Orthorhombic Cs2Cu2HfTe4 from first principles

Cs2Cu2HfTe4 was built from Cs2Cu2ZrTe4 (C222; itself a constructed crystal) by rearranging the Cu and Zr atoms into a pattern of space group C222, then replacing Zr by Hf.

The geometry is from HSE06 (VASP, 500 eV cutoff) under symmetry constraints. Single-point runs followed with rSCAN (VASP). Values from r2SCAN (VASP) and the machine-learned potential MACE-MPA-0 follow a separate relaxation.

Computing times, on virtual CPUs of a shared Intel Xeon server
Method | k-points | One run
HSE06 (VASP) | 2×2×2 | not given
r2SCAN (VASP) | 5×5×5 | not given
rSCAN (VASP) | 5×5×5 | not given
TASK (GPAW) | 5×5×5 | 5.8 min on 2 CPUs
B1WC (VASP) | 3×3×3 | not given
MACE-MPA-0 | n/a | under 1 s on 1 CPU
One run is the wall time to compute the 9-atom cell from scratch, at fixed geometry with those k-points, plus any analysis of its bands, orbitals and charges, which differs between methods. Semilocal runs correct the energies, forces and stresses of HSE06 (VASP) for a coarse k-mesh, and a single run's time leaves them out.

Spin-orbit coupling is left out of the properties listed below, though the crystal holds Te. Optical values are for the mean permittivity over polarisations, from direct transitions, broadened by 0.1 eV or more, and lack excitons, local fields and phonons. They have a k-mesh of their own (8×8×8), which can leave them a few per cent off. For HSE06 they come from its own bands, often on a coarser mesh. The onset of absorption is not the band gap. In tests on known crystals, it was typically 23% too low in PBEsol and 8% too low in r2SCAN, but 9% too high with the hybrid HSE06. In tests on transparent crystals, the index at 589 nm was typically 11% too high in PBEsol and 6% too high in r2SCAN, and 3 or 4% off with the hybrid HSE06. The HSE06 k-mesh is coarse, which can put its gap about 0.1 eV off.

The crystal is orthorhombic (C222). Its primitive cell in extended XYZ format, in Å:
9
Lattice="-6.1134 -5.8775 0 8.4803 0.0633 0 0 0 6.3065" pbc="T T T"
Cu 0 0 0
Cu 1.183 -2.907 0
Hf 1.183 -2.907 3.153
Te 0.342 -4.933 4.757
Te 2.024 -0.881 4.757
Te 3.2 -3.77 1.549
Te -0.833 -2.045 1.549
Cs 4.24 0.032 1.54
Cs -3.057 -2.939 4.767

Property | HSE06 | r2SCAN | MACE-MPA-0 | rSCAN
Band gap (eV) | 1.77 | 1.16 | n/a | 1.15
Formation energy (eV/atom) | −0.856 | −0.843 | −0.696 | n/a
Volume per atom (Å³) | 34.65 | 34.28 | 35.56 | n/a
Onset of strong absorption (10 per μm), in eV | 2.80 | 2.15 | n/a | n/a
Reflectance at 589 nm (%) | 21.7 | 30.8 | n/a | n/a
Refractive index at 589 nm | 2.74 | 3.45 | n/a | n/a

In HSE06 the gap is indirect; the conduction edge is mainly Hf d.

At 0 K, MACE-MPA-0 finds it unstable, with imaginary vibration at the zone centre (down to 35i cm⁻¹).